Relaxed surfaces of Zn2CdTeSe2 (Cc)

Miller indices refer to the conventional cell with roughly a = 7.3 Å, b = 12.6 Å, c = 7.2 Å, beta = 109.1°. A slab's termination, or an adsorbate's site, needn't be the most stable one. Unless it was free, the lattice is the bulk crystal's, which may come from another functional.

A (010) slab (4 Cd, 8 Se, 4 Te and 8 Zn atoms), relaxed in r2SCAN+rVV10:
24
Lattice="7.1977 0 0 -2.3824 6.8766 0 0 0 24.9659" pbc="T T F"
Te -1.334 6.097 7.046
Se 3.622 2.797 7.092
Zn 5.717 3.653 7.799
Cd 3.409 0.35 7.877
Zn 2.45 3.54 9.078
Se 0.157 2.571 9.166
Zn 0.063 0.052 9.32
Se 2.57 5.983 9.561
Te 3.604 2.552 11.252
Cd -1 3.563 11.334
Se -1.099 6.202 11.383
Zn 1.307 6.819 11.527
Zn -2.292 6.819 13.439
Cd 2.599 3.563 13.632
Se 2.5 6.202 13.583
Te 0.005 2.552 13.714
Se -1.029 5.983 15.405
Zn 3.662 0.052 15.646
Se 3.755 2.571 15.8
Zn -1.149 3.54 15.888
Cd 7.008 0.35 17.089
Zn 2.118 3.653 17.167
Se 0.024 2.797 17.874
Te 2.265 6.097 17.92

A (101) slab (10 Cd, 20 Se, 10 Te and 20 Zn atoms), relaxed in r2SCAN+rVV10 with the first 12 atoms held:
60
Lattice="11.7926 0 0 0 12.6283 0 0 0 23.0046" pbc="T T F"
Te 7.196 1.193 11.387
Te 1.3 5.121 11.387
Zn 5.798 7.349 11.407
Zn 11.694 11.593 11.407
Zn 11.581 2.996 11.495
Zn 5.684 3.318 11.495
Se 7.318 9.279 11.47
Se 1.421 9.663 11.47
Se 1.251 1.021 11.599
Se 7.147 5.293 11.599
Cd 11.676 7.528 11.617
Cd 5.78 11.415 11.617
Te 1.365 1.213 6.852
Te 7.261 5.101 6.852
Se 1.561 9.268 7.245
Se 7.457 9.675 7.245
Se 7.367 1.076 7.257
Se 1.471 5.238 7.257
Cd 6.167 7.478 7.735
Cd 0.27 11.465 7.735
Zn 0.404 7.284 7.819
Zn 6.3 11.658 7.819
Zn 6.127 3.032 7.87
Zn 0.231 3.282 7.87
Zn 8.775 1.025 9.246
Zn 2.879 5.289 9.246
Cd 2.681 1.209 9.339
Cd 8.577 5.106 9.339
Te 10.114 7.456 9.294
Te 4.218 11.486 9.294
Se 10.227 3.009 9.441
Se 4.331 3.306 9.441
Zn 2.742 9.313 9.365
Zn 8.638 9.63 9.365
Se 4.231 7.344 9.49
Se 10.128 11.598 9.49
Se 4.28 3.038 13.497
Se 10.176 3.276 13.497
Te 4.235 7.479 13.494
Te 10.131 11.463 13.494
Zn 2.767 1.071 13.608
Zn 8.663 5.243 13.608
Zn 8.574 9.362 13.625
Zn 2.677 9.581 13.625
Se 10.01 7.341 13.692
Se 4.114 11.601 13.692
Cd 8.607 1.15 13.828
Cd 2.711 5.164 13.828
Zn 6.036 2.965 15.116
Zn 0.14 3.349 15.116
Zn 0.148 7.349 15.124
Zn 6.044 11.594 15.124
Cd 6.271 7.405 15.336
Cd 0.375 11.538 15.336
Se 1.479 9.244 15.714
Se 7.375 9.698 15.714
Se 7.042 0.975 15.932
Te 1.533 1.323 15.922
Te 7.429 4.991 15.922
Se 1.146 5.339 15.932

A (33-1) slab (10 Cd, 20 Se, 10 Te and 20 Zn atoms), relaxed in r2SCAN+rVV10 with the first 12 atoms held:
60
Lattice="7.2876 0 0 -0.1042 20.404 0 0 0 23.089" pbc="T T F"
Se 4.632 2.524 11.399
Zn 6.909 3.453 11.393
Cd 2.03 6.698 11.401
Se 2.17 19.528 11.43
Se 6.798 5.932 11.504
Te 1.992 9.471 11.484
Zn 4.551 0.06 11.59
Cd 4.722 10.1 11.562
Te 4.648 12.873 11.625
Zn 7.137 13.656 11.555
Zn 2.065 17.064 11.607
Se 7.079 16.136 11.695
Te 4.31 2.771 6.974
Te 7.074 6.229 7.129
Se 4.648 12.628 7.092
Se 6.857 16.015 7.099
Se 1.659 19.6 7.218
Se 2.203 9.492 7.36
Cd 4.111 0.136 7.689
Zn 1.484 17.285 7.741
Cd 6.813 3.573 7.784
Zn 6.62 13.757 7.84
Zn 4.321 10.424 7.936
Zn 2.016 7.184 7.954
Zn 0.861 10.255 9.242
Cd 3.303 13.447 9.188
Se 3.503 5.915 9.349
Se 5.879 9.279 9.349
Zn 1.109 0.054 9.415
Zn 3.408 3.409 9.362
Zn 5.832 6.796 9.371
Te 3.156 16.219 9.372
Cd 5.889 16.836 9.406
Se 0.766 12.714 9.451
Te 5.816 19.62 9.532
Se 1.087 2.541 9.582
Te 0.904 2.657 13.535
Se 0.98 12.756 13.54
Se 3.36 16.107 13.495
Se 5.626 19.489 13.53
Zn 5.684 16.979 13.633
Te 3.466 6.082 13.728
Zn 5.954 6.883 13.689
Cd 0.893 20.274 13.678
Cd 3.616 3.307 13.752
Se 5.906 9.352 13.794
Zn 0.916 10.296 13.755
Zn 3.28 13.621 13.764
Zn 4.142 10.386 15.082
Zn 4.527 0.292 15.214
Zn 1.714 7.192 15.231
Cd 6.503 13.756 15.166
Zn 6.707 3.803 15.269
Cd 1.864 17.228 15.294
Se 6.945 6.123 15.778
Se 2.033 9.492 15.759
Se 4.247 12.67 15.779
Se 4.804 2.545 15.964
Te 6.635 16.364 16.001
Te 2.192 19.813 16.136

A (22-1) slab (8 Cd, 16 Se, 8 Te and 16 Zn atoms), relaxed in r2SCAN+rVV10 with the first 19 atoms held:
48
Lattice="7.2876 0 0 -1.2808 13.7825 0 0 0 26.2766" pbc="T T F"
Zn 3.346 4.125 10.852
Se 1.072 3.221 11.081
Zn 1.13 0.749 11.32
Te 4.648 13.768 11.508
Te 1.992 10.384 11.888
Cd 4.722 11.018 11.87
Cd 2.03 7.631 12.229
Se -0.49 6.89 12.447
Zn -0.378 4.423 12.717
Se 4.632 3.506 12.864
Se 2.274 0.15 13.413
Zn 4.551 1.1 13.428
Zn 0.888 11.524 13.963
Se 5.902 10.621 14.192
Zn 5.961 8.148 14.431
Te 3.472 7.385 14.62
Te 0.815 4.001 14.999
Cd 3.545 4.635 14.981
Cd 0.854 1.248 15.341
Se 4.413 12.777 7.059
Se 2.085 9.707 7.758
Te -0.268 6.517 8.067
Zn -0.925 13.143 8.109
Zn 4.159 10.683 8.263
Te 4.247 3.192 8.507
Zn 1.967 7.523 8.749
Cd 4.706 0.567 9.045
Cd 6.775 4.03 9.189
Se 0.9 13.286 9.427
Zn 0.89 10.762 9.597
Se 5.846 9.896 9.757
Zn 5.839 7.42 10.239
Se 3.493 6.564 10.306
Se 5.609 0.445 15.52
Se 2.177 10.824 15.929
Zn 4.47 11.746 16.009
Se -0.186 7.497 16.47
Zn 2.085 8.409 16.648
Zn 4.28 1.848 17.017
Zn -0.198 5.068 17.236
Se 4.72 4.203 17.299
Cd 0.663 12.214 17.516
Te 2.044 1.113 17.936
Cd 5.376 8.745 17.956
Zn 2.861 5.448 18.436
Te 5.449 11.456 18.395
Se 3.118 7.822 18.731
Se 0.9 4.524 19.2
